Relaxed structures: Fm-3m CaTe(100) on F-43m BeSe(100)

5 cells of CaTe(100) on 8 of BeSe(100), with [031] along [001]; the film is strained by +2.5% and +2.5% in the plane and −0.7% along its normal. The learned potential PET-MAD placed the film on the substrate, for up to three pairs of terminations. DFT then relaxed up to 6 Å on each side of the interface, with the rest of the substrate held and the rest of the film rigid, and the same atoms of each slab alone.

The interface (56 Be, 30 Ca, 56 Se and 30 Te atoms), relaxed in r2SCAN+rVV10:
172
Lattice="7.291 7.291 0 -7.291 7.291 0 0 0 48" pbc="T T F"
Be -1.81 5.47 6.785
Be -5.456 9.116 6.785
Be 1.835 9.116 6.785
Be -1.81 12.761 6.785
Se -1.821 3.479 6.86
Se 1.823 3.814 6.86
Se -5.467 7.125 6.86
Se 1.824 7.125 6.86
Se -1.823 7.46 6.86
Se 5.468 7.46 6.86
Se -1.821 10.77 6.86
Se 1.823 11.105 6.86
Be 0.001 0 8.196
Be -3.644 3.646 8.196
Be 0.001 3.641 8.199
Be 3.647 3.646 8.196
Be -3.645 7.287 8.199
Be 0.001 7.291 8.196
Be 3.646 7.287 8.199
Be 0.001 10.932 8.199
Se 0.007 1.82 9.505
Se -3.639 5.465 9.505
Se -0.006 5.467 9.502
Se 3.652 5.465 9.505
Se -3.651 9.113 9.502
Se 0.007 9.111 9.505
Se 3.64 9.113 9.502
Se -0.006 12.758 9.502
Be -1.823 1.823 10.781
Be 1.823 1.823 10.791
Be -5.468 5.469 10.781
Be -1.822 5.468 10.791
Be 1.823 5.469 10.781
Be 5.469 5.468 10.791
Be -1.823 9.114 10.781
Be 1.824 9.114 10.791
Se -1.823 3.646 12.065
Se 1.823 3.646 12.065
Se -5.468 7.291 12.065
Se -1.823 7.291 12.065
Se 1.823 7.291 12.065
Se 5.468 7.291 12.065
Se -1.823 10.937 12.065
Se 1.823 10.937 12.065
Be 0 0 13.354
Be -3.646 3.646 13.354
Be 0 3.646 13.354
Be 3.645 3.646 13.354
Be -3.645 7.291 13.354
Be 0 7.291 13.354
Be 3.645 7.291 13.354
Be 0 10.937 13.354
Se 0 1.823 14.643
Se -3.646 5.468 14.643
Se 0 5.468 14.643
Se 3.645 5.468 14.643
Se -3.646 9.114 14.643
Se 0 9.114 14.643
Se 3.646 9.114 14.643
Se 0 12.759 14.643
Be -1.823 1.823 15.932
Be 1.823 1.823 15.932
Be -5.468 5.468 15.932
Be -1.823 5.468 15.932
Be 1.823 5.468 15.932
Be 5.468 5.468 15.932
Be -1.823 9.114 15.932
Be 1.823 9.114 15.932
Se -1.823 3.646 17.221
Se 1.823 3.646 17.221
Se -5.468 7.291 17.221
Se -1.823 7.291 17.221
Se 1.823 7.291 17.221
Se 5.468 7.291 17.221
Se -1.823 10.937 17.221
Se 1.823 10.937 17.221
Be -3.648 3.647 18.476
Be 3.647 3.646 18.531
Be 0.004 3.676 18.504
Be 3.648 7.245 18.498
Be -7.287 7.288 18.5
Be -3.651 7.339 18.505
Be -0.001 7.295 18.499
Be -0.004 10.911 18.51
Se -3.661 5.504 19.712
Se 3.645 9.079 19.701
Se 0.011 1.843 19.757
Se 0.008 5.509 19.8
Se -0.017 9.082 19.811
Se 0.003 12.737 19.779
Se 3.651 5.436 19.861
Se -3.643 9.152 19.874
Be -1.849 1.861 20.967
Be -5.432 5.432 21.019
Be -1.874 5.533 20.998
Be 1.864 9.044 21.001
Be 1.761 1.834 21.113
Be 1.786 5.469 21.147
Be -1.763 12.765 21.117
Be -1.781 9.122 21.181
Se -2.03 3.706 22.16
Se 2.026 10.836 22.232
Se -5.609 7.244 22.343
Se 5.608 7.371 22.326
Se 1.74 3.679 22.548
Se -1.865 7.258 22.474
Se 1.852 7.311 22.454
Se -1.747 10.944 22.563
Be -0.283 3.483 23.201
Be 3.78 6.823 23.168
Be -3.784 7.823 23.169
Be 0.269 11.193 23.229
Ca -0.008 0.113 24.902
Ca 2.651 9.045 25.14
Ca -2.572 5.91 25.33
Te 4.279 6.103 25.437
Te -4.279 8.693 25.408
Te -1.17 3.016 25.465
Ca 1.575 4.623 25.467
Ca -1.611 10.26 25.521
Te 1.143 11.839 25.458
Te 0.034 7.48 25.672
Te 0.007 0.129 28.505
Te -2.918 5.894 28.519
Te 2.949 8.969 28.485
Ca -1.383 3.023 28.613
Te 1.529 4.478 28.594
Ca 4.371 6.06 28.601
Ca -4.372 8.796 28.592
Te -1.528 10.377 28.62
Ca 1.399 11.81 28.604
Ca 0.028 7.441 28.657
Ca 0.008 0.137 31.728
Te -1.45 3.053 31.728
Ca 1.466 4.511 31.728
Ca -2.908 5.97 31.728
Te 4.383 5.97 31.728
Te 0.008 7.428 31.728
Te -4.367 8.886 31.728
Ca 2.924 8.886 31.728
Ca -1.45 10.344 31.728
Te 1.466 11.802 31.728
Te 0.008 0.137 34.885
Ca -1.45 3.053 34.885
Te 1.466 4.511 34.885
Te -2.908 5.97 34.885
Ca 4.383 5.97 34.885
Ca 0.008 7.428 34.885
Ca -4.367 8.886 34.885
Te 2.924 8.886 34.885
Te -1.45 10.344 34.885
Ca 1.466 11.802 34.885
Te -1.448 3.057 38.017
Te 4.385 5.973 38.017
Te 0.011 7.432 38.017
Te -4.364 8.89 38.017
Te 1.469 11.806 38.017
Ca 0.017 0.142 38.065
Ca 1.475 4.517 38.065
Ca -2.899 5.975 38.065
Ca 2.933 8.891 38.065
Ca -1.441 10.35 38.065
Ca -1.453 3.05 41.086
Ca 4.38 5.966 41.086
Ca 0.006 7.425 41.086
Ca -4.369 8.883 41.086
Ca 1.464 11.799 41.086
Te 0.002 0.133 41.24
Te 1.46 4.508 41.24
Te -2.914 5.966 41.24
Te 2.918 8.882 41.24
Te -1.456 10.34 41.24

The strained slab of Fm-3m CaTe(100) alone (30 Ca and 30 Te atoms), relaxed in r2SCAN+rVV10:
60
Lattice="7.291 7.291 0 -7.291 7.291 0 0 0 30.24" pbc="T T F"
Te -1.449 3.052 7.189
Te 4.384 5.966 7.189
Te 0.008 7.425 7.188
Te -4.367 8.883 7.189
Te 1.466 11.801 7.188
Ca 0.009 0.131 7.344
Ca 1.47 4.505 7.346
Ca -2.906 5.965 7.345
Ca 2.927 8.882 7.346
Ca -1.447 10.338 7.346
Te 0.007 0.136 10.41
Ca -1.448 3.051 10.359
Te 1.465 4.512 10.41
Te -2.91 5.969 10.41
Ca 4.383 5.969 10.359
Ca 0.009 7.426 10.358
Ca -4.365 8.885 10.359
Te 2.923 8.886 10.41
Te -1.451 10.345 10.411
Ca 1.468 11.8 10.358
Ca 0.008 0.135 13.54
Te -1.45 3.051 13.54
Ca 1.466 4.509 13.54
Ca -2.908 5.968 13.54
Te 4.382 5.968 13.54
Te 0.008 7.426 13.54
Te -4.367 8.884 13.54
Ca 2.924 8.884 13.54
Ca -1.45 10.342 13.54
Te 1.466 11.8 13.54
Te 0.008 0.135 16.697
Ca -1.45 3.051 16.697
Te 1.466 4.509 16.697
Te -2.908 5.968 16.697
Ca 4.382 5.968 16.697
Ca 0.008 7.426 16.697
Ca -4.367 8.884 16.697
Te 2.924 8.884 16.697
Te -1.45 10.342 16.697
Ca 1.466 11.8 16.697
Te -1.448 3.055 19.83
Te 4.385 5.971 19.83
Te 0.01 7.43 19.83
Te -4.364 8.888 19.83
Te 1.469 11.804 19.83
Ca 0.017 0.14 19.878
Ca 1.475 4.515 19.878
Ca -2.9 5.973 19.878
Ca 2.933 8.889 19.878
Ca -1.441 10.348 19.878
Ca -1.453 3.048 22.899
Ca 4.38 5.964 22.899
Ca 0.005 7.422 22.899
Ca -4.369 8.881 22.899
Ca 1.464 11.797 22.899
Te 0.002 0.131 23.053
Te 1.46 4.505 23.053
Te -2.915 5.964 23.053
Te 2.918 8.88 23.053
Te -1.457 10.338 23.053

The interface (56 Be, 30 Ca, 56 Se and 30 Te atoms), relaxed in r2SCAN+rVV10:
172
Lattice="7.291 7.291 0 -7.291 7.291 0 0 0 50.4" pbc="T T F"
Se -1.826 3.645 6.607
Se -5.472 7.29 6.607
Se 1.819 7.29 6.607
Se -1.826 10.936 6.607
Be -3.177 3.644 8.156
Be -0.479 3.645 8.158
Be -6.823 7.29 8.156
Be -4.125 7.29 8.158
Be 0.468 7.29 8.156
Be 3.166 7.29 8.158
Be -3.177 10.935 8.156
Be -0.479 10.936 8.158
Se 0.001 1.821 9.312
Se -3.645 5.467 9.312
Se -0.004 5.468 9.314
Se 3.646 5.466 9.312
Se -3.649 9.113 9.314
Se 0.001 9.112 9.312
Se 3.642 9.113 9.314
Se -0.004 12.759 9.314
Be 1.821 1.847 10.614
Be 1.821 5.441 10.609
Be -1.825 5.493 10.614
Be 5.466 5.493 10.614
Be -1.824 9.086 10.609
Be 1.821 9.138 10.614
Be 5.467 9.086 10.609
Be 1.821 12.732 10.609
Se -1.822 3.642 11.881
Se 1.824 3.645 11.903
Se -5.468 7.287 11.881
Se -1.822 7.291 11.903
Se 1.823 7.287 11.881
Se 5.469 7.291 11.903
Se -1.822 10.933 11.881
Se 1.824 10.936 11.903
Be 0 0 13.171
Be -3.646 3.646 13.171
Be 0 3.646 13.171
Be 3.645 3.646 13.171
Be -3.645 7.291 13.171
Be 0 7.291 13.171
Be 3.645 7.291 13.171
Be 0 10.937 13.171
Se 0 1.823 14.46
Se -3.646 5.468 14.46
Se 0 5.468 14.46
Se 3.645 5.468 14.46
Se -3.646 9.114 14.46
Se 0 9.114 14.46
Se 3.646 9.114 14.46
Se 0 12.759 14.46
Be -1.823 1.823 15.749
Be 1.823 1.823 15.749
Be -5.468 5.468 15.749
Be -1.823 5.468 15.749
Be 1.823 5.468 15.749
Be 5.468 5.468 15.749
Be -1.823 9.114 15.749
Be 1.823 9.114 15.749
Se -1.823 3.646 17.038
Se 1.823 3.646 17.038
Se -5.468 7.291 17.038
Se -1.823 7.291 17.038
Se 1.823 7.291 17.038
Se 5.468 7.291 17.038
Se -1.823 10.937 17.038
Se 1.823 10.937 17.038
Be 0 0 18.327
Be -3.646 3.646 18.327
Be 0 3.646 18.327
Be 3.645 3.645 18.327
Be -3.645 7.291 18.327
Be 0 7.291 18.327
Be 3.645 7.291 18.327
Be 0 10.937 18.327
Se -0.008 1.821 19.616
Se -3.629 5.47 19.616
Se -0.003 5.468 19.606
Se 3.629 5.467 19.616
Se -3.646 9.114 19.596
Se 0.004 9.116 19.617
Se 3.645 9.114 19.6
Se 0.001 12.759 19.588
Be -1.79 5.472 20.911
Be 1.784 5.467 20.908
Be -5.451 9.108 20.877
Be -1.843 9.119 20.882
Be 1.85 9.119 20.893
Be 5.438 9.11 20.896
Be -1.809 12.756 20.863
Be 1.811 12.762 20.863
Se -1.816 3.639 22.213
Se 1.804 3.618 22.195
Se -5.461 7.282 22.167
Se -1.816 7.316 22.207
Se 1.807 7.302 22.203
Se 5.452 7.265 22.17
Se -1.826 10.947 22.167
Se 1.846 10.963 22.173
Be -0.006 0.406 23.308
Be 3.633 4.091 23.324
Be 3.628 6.779 23.332
Be 0.012 10.531 23.307
Be -0.002 3.119 23.375
Be -3.632 4.136 23.366
Be -3.644 6.869 23.354
Be -0.004 7.823 23.376
Se -0.077 1.727 24.881
Se 3.628 5.432 24.877
Se -3.683 5.508 24.896
Se 0.082 9.213 24.885
Te -3.961 9.086 27.895
Te 1.796 11.972 28.039
Te -1.088 3.286 28.056
Ca 1.895 4.713 28.128
Ca -2.55 6.139 28.086
Te 4.821 6.204 28.097
Te 0.415 7.553 28.07
Ca -6.889 7.674 28.113
Ca -1.053 10.492 28.118
Ca 3.297 9.083 28.214
Ca -3.976 9.075 31.147
Ca -1.067 3.262 31.197
Te 1.866 4.691 31.218
Te -2.544 6.167 31.203
Ca 4.781 6.162 31.218
Te -6.887 7.638 31.211
Ca 0.384 7.599 31.205
Te -1.073 10.521 31.214
Ca 1.833 12 31.192
Te 3.303 9.082 31.255
Te -1.067 3.245 34.359
Ca 1.849 4.703 34.359
Ca -2.526 6.161 34.359
Te 4.766 6.161 34.359
Ca -6.9 7.62 34.359
Te 0.391 7.62 34.359
Te -3.984 9.078 34.359
Ca 3.307 9.078 34.359
Ca -1.067 10.536 34.359
Te 1.849 11.994 34.359
Ca -1.067 3.245 37.516
Te 1.849 4.703 37.516
Te -2.526 6.161 37.516
Ca 4.766 6.161 37.516
Te -6.9 7.62 37.516
Ca 0.391 7.62 37.516
Ca -3.984 9.078 37.516
Te 3.307 9.078 37.516
Te -1.067 10.536 37.516
Ca 1.849 11.994 37.516
Te -1.065 3.249 40.648
Te 4.768 6.165 40.648
Te 0.393 7.623 40.648
Te -3.981 9.082 40.648
Te 1.852 11.998 40.648
Ca 1.858 4.709 40.696
Ca -2.517 6.167 40.696
Ca -6.891 7.625 40.696
Ca 3.316 9.083 40.696
Ca -1.058 10.541 40.696
Ca -1.07 3.242 43.717
Ca 4.763 6.158 43.717
Ca 0.388 7.616 43.717
Ca -3.986 9.074 43.717
Ca 1.847 11.991 43.717
Te 1.843 4.699 43.871
Te -2.532 6.158 43.871
Te -6.906 7.616 43.871
Te 3.301 9.074 43.871
Te -1.073 10.532 43.871
